Relaxed surfaces of NNi4In2Pd2 (I4/mmm)

Miller indices refer to the conventional cell with roughly a = 3.9 Å, c = 15.4 Å. A slab's termination, or an adsorbate's site, needn't be the most stable one. Unless it was free, the lattice is the bulk crystal's, which may come from another functional.

A (001) slab (4 In, 2 N, 8 Ni and 4 Pd atoms), relaxed in r2SCAN with the first 9 atoms held:
18
Lattice="3.8872 0 0 0 3.8872 0 0 0 27.9789" pbc="T T F"
Pd 1.944 0 11.039
Pd 0 1.944 11.039
In 0 0 12.96
Ni 1.944 1.944 13.071
Ni 1.944 0 14.908
Ni 0 1.944 14.908
N 1.944 1.944 14.908
Ni 1.944 1.944 16.745
In 0 0 16.855
N 0 0 7.183
Ni 1.944 0 7.268
Ni 0 1.944 7.268
Ni 0 0 9.015
In 1.944 1.944 9.107
Pd 1.944 0 18.789
Pd 0 1.944 18.789
Ni 0 0 20.518
In 1.944 1.944 20.811

A (114) slab (20 In, 10 N, 40 Ni and 20 Pd atoms), relaxed in r2SCAN:
90
Lattice="9.8819 0 0 -3.0582 10.5609 0 0 0 25.5438" pbc="T T F"
N 6.566 10.488 7.76
In 5.392 4.415 8.025
In 0.738 3.192 8.121
In -0.742 8.253 8.119
In 3.779 9.693 8.099
Ni 1.363 0.395 8.234
Pd 3.462 2.434 8.244
Pd 1.12 10.351 8.241
Pd 2.732 5.086 8.281
Pd 1.936 7.69 8.275
Ni 8.723 1.285 8.388
Ni -0.086 5.697 8.436
Ni 6.533 8.857 8.387
Ni 6.085 1.753 8.509
Ni 7.983 3.835 8.533
Ni 7.268 6.302 8.53
Ni 4.557 7.059 8.516
N 7.554 2.275 9.443
N 6.081 7.395 9.445
Pd 1.821 1.976 10.406
Pd -0.47 9.862 10.416
In 4.477 1.292 10.503
Ni 3.896 3.99 10.502
Pd 1.109 4.604 10.494
In 2.982 6.588 10.544
Pd 0.335 7.262 10.497
Ni 2.359 9.261 10.511
Ni 7.217 0.659 10.573
Ni 9.015 2.601 10.579
Ni 6.43 3.267 10.637
In 8.339 5.273 10.628
Ni 5.663 5.948 10.632
Ni 7.481 7.9 10.583
Ni 4.932 8.591 10.569
In 6.785 10.553 10.573
N 3.754 9.669 11.634
N 5.276 4.392 11.664
In 2.254 3.501 12.677
In 0.716 8.806 12.681
Ni 5.176 10.084 12.737
Ni 5.675 0.211 12.756
Ni 3.12 0.903 12.761
Pd 0.353 1.543 12.754
Ni 4.912 2.853 12.772
Pd -0.411 4.164 12.79
Ni 6.704 4.803 12.783
Ni 4.15 5.495 12.788
Ni 1.59 6.183 12.807
Pd -1.178 6.82 12.788
Ni 3.383 8.134 12.772
Pd -1.937 9.448 12.756
In 7.571 2.206 12.866
In 6.05 7.462 12.863
N 4.549 1.315 13.88
N 3.012 6.599 13.91
In 1.486 0.434 14.916
Ni 3.395 2.439 14.907
Ni 1.103 10.319 14.911
Pd 8.715 1.102 15.05
Ni 5.929 1.717 15.042
Ni 0.81 3.106 14.965
In 5.348 4.415 15.041
Ni 2.608 5.048 14.97
In -0.019 5.714 14.97
Ni 4.407 7.007 15.033
Ni 1.835 7.676 14.974
Ni -0.714 8.367 14.961
Pd 6.431 9.006 15.047
In 3.784 9.68 15
Pd 8.004 3.73 15.137
Pd 7.236 6.405 15.127
N 2.271 3.432 16.101
N 0.685 8.873 16.099
Ni 1.841 1.872 17.011
Ni 3.74 3.954 17.035
Ni 2.21 9.209 17.028
Ni -0.502 9.965 17.013
Ni 0.029 0.01 17.108
Ni 1.101 4.421 17.156
Ni 0.233 7.411 17.157
Pd 7.093 0.621 17.263
Pd 6.363 3.273 17.3
Ni -1.421 5.312 17.31
Pd 5.646 5.917 17.303
Pd 4.831 8.577 17.269
In 9.086 2.515 17.423
In 2.987 6.574 17.444
In 7.509 8.015 17.424
In 4.433 1.292 17.519
N 0.2 5.779 17.784

A (100) slab (12 In, 6 N, 24 Ni and 12 Pd atoms), relaxed in r2SCAN:
54
Lattice="3.8872 0 0 0 15.4759 0 0 0 24.0581" pbc="T T F"
In 0 5.857 6.999
In 0 9.619 6.999
Pd 1.944 3.902 7.075
Pd 1.944 11.574 7.075
N 0 0 7.226
Ni 0 1.801 7.339
Ni 1.944 7.738 7.345
Ni 0 13.675 7.339
Ni 1.944 0 7.353
Pd 0 3.925 9.016
Pd 0 11.551 9.016
In 1.944 2.001 9.094
Ni 1.944 5.878 9.073
Ni 1.944 9.598 9.073
In 1.944 13.475 9.094
Ni 0 0 9.168
Ni 0 7.738 9.189
N 1.944 7.738 9.172
Pd 1.944 3.873 11.032
Pd 1.944 11.603 11.032
N 0 0 11.076
Ni 1.944 0 11.058
Ni 0 1.847 11.053
In 0 5.771 11.057
Ni 1.944 7.738 11.068
In 0 9.705 11.057
Ni 0 13.629 11.053
Ni 0 0 12.99
In 1.944 1.967 13.001
Pd 0 3.865 13.026
Ni 1.944 5.891 13.005
Ni 0 7.738 13
N 1.944 7.738 12.982
Ni 1.944 9.584 13.005
Pd 0 11.611 13.026
In 1.944 13.509 13.001
N 0 0 14.886
Ni 1.944 0 14.869
Ni 1.944 7.738 14.89
Ni 0 1.86 14.986
Pd 1.944 3.813 15.042
In 0 5.737 14.965
In 0 9.739 14.965
Pd 1.944 11.663 15.042
Ni 0 13.616 14.986
Ni 0 0 16.713
Ni 1.944 5.937 16.719
Ni 0 7.738 16.705
Ni 1.944 9.539 16.719
N 1.944 7.738 16.832
Pd 0 3.836 16.983
Pd 0 11.64 16.983
In 1.944 1.881 17.059
In 1.944 13.595 17.059

A (112) slab (16 In, 8 N, 32 Ni and 16 Pd atoms), relaxed in r2SCAN:
72
Lattice="5.4974 0 0 0 16.4233 0 0 0 24.7005" pbc="T T F"
Ni 1.455 0.204 7.534
Ni 4.043 0.204 7.534
In 2.749 14.437 7.493
In 2.749 6.343 7.75
Ni 0 6.574 8.117
Ni 0 14.603 8.112
Pd 1.336 4.193 8.428
Pd 4.161 4.193 8.428
Pd 1.345 12.345 8.437
Pd 4.152 12.345 8.437
N 0 16.411 8.571
N 0 8.235 8.711
In 2.749 1.931 8.873
In 2.749 10.092 8.952
Ni 0 1.778 9.075
Ni 0 9.965 9.061
Ni 1.458 7.868 9.739
Ni 4.04 7.868 9.739
Ni 1.275 15.967 9.982
Ni 4.223 15.967 9.982
Ni 2.749 13.8 10.347
In 0 5.414 10.449
Ni 2.749 5.582 10.398
In 0 13.601 10.474
Pd 1.386 3.113 10.98
Pd 4.111 3.113 10.98
Pd 1.381 11.327 11.015
Pd 4.117 11.327 11.015
N 2.749 7.303 11.062
N 2.749 15.511 11.051
Ni 2.749 0.827 11.707
Ni 2.749 9.041 11.691
In 0 0.954 11.819
In 0 9.13 11.792
Ni 1.36 6.844 12.318
Ni 4.138 6.844 12.318
Ni 1.389 15.031 12.383
Ni 4.109 15.031 12.383
In 2.749 4.497 12.882
In 2.749 12.745 12.908
Ni 0 4.624 12.994
Ni 0 12.834 13.01
N 0 6.364 13.65
N 0 14.572 13.638
Pd 1.363 2.339 13.721
Pd 4.135 2.339 13.721
Pd 1.368 10.547 13.685
Pd 4.129 10.547 13.685
In 2.749 8.273 14.227
In 2.749 0.038 14.251
Ni 0 16.292 14.302
Ni 0 8.075 14.354
Ni 1.474 5.908 14.718
Ni 4.023 5.908 14.718
Ni 1.291 14.007 14.962
Ni 4.206 14.007 14.962
Ni 2.749 3.673 15.625
Ni 2.749 11.91 15.639
In 0 11.782 15.748
In 0 3.521 15.827
N 2.749 13.639 15.99
N 2.749 5.464 16.13
Pd 1.413 1.259 16.273
Pd 4.085 1.259 16.273
Pd 1.404 9.53 16.263
Pd 4.094 9.53 16.263
Ni 2.749 7.272 16.589
Ni 2.749 15.301 16.584
In 0 15.531 16.951
Ni 1.294 5.247 17.167
Ni 4.203 5.247 17.167
In 0 7.438 17.207
